Relaxed structures from a DFT study of the gas-phase protolysis Ir(acac)(CO)2 + HN(CH3)2 → Ir(N(CH3)2)(CO)2 + Hacac; Hacac: acetylacetone (enol), acac: acetylacetonate

They can include metastable forms and fragments. Learned potentials proposed many of the starting structures.

A free molecule (4 C, 6 H, 1 Ir, 1 N and 2 O atoms, singlet), relaxed in ωB97X-D3(BJ):
14
pbc="F F F"
Ir 1.039 0.631 0.443
C -0.782 -1.703 0.064
H 0.003 -2.143 0.694
H -1.751 -1.806 0.585
H -0.842 -2.279 -0.878
N -0.496 -0.301 -0.211
C -1.526 0.302 -1.047
H -2.511 0.243 -0.55
H -1.601 -0.23 -2.013
H -1.296 1.358 -1.245
C 1.484 1.624 1.937
O 1.687 2.228 2.891
C 2.767 0.957 -0.126
O 3.824 1.118 -0.544

The reactants' complex (9 C, 14 H, 1 Ir, 1 N and 4 O atoms, singlet), relaxed in ωB97X-D3(BJ):
29
pbc="F F F"
Ir -0.018 0.427 -1.993
C 3.026 -0.977 -0.492
H 2.731 -1.615 -1.341
H 3.531 -0.088 -0.9
H 3.729 -1.544 0.132
C 1.796 -0.56 0.279
O 1.031 0.344 -0.266
C 1.526 -1.092 1.518
H 2.272 -1.754 1.961
C 0.312 -0.864 2.283
C 0.298 -1.452 3.685
H 1.092 -0.989 4.293
H -0.678 -1.276 4.156
H 0.505 -2.533 3.648
O -0.69 -0.261 1.882
C 1.357 -0.01 -3.168
O 2.199 -0.267 -3.9
C -1.18 0.58 -3.409
O -1.928 0.669 -4.277
C -2.841 0.402 -0.709
H -3.317 0.858 -1.589
H -2.789 -0.685 -0.854
H -3.455 0.616 0.182
N -1.481 0.936 -0.534
H -1.072 0.488 0.308
C -1.491 2.387 -0.274
H -2.126 2.617 0.598
H -1.875 2.925 -1.153
H -0.465 2.72 -0.067
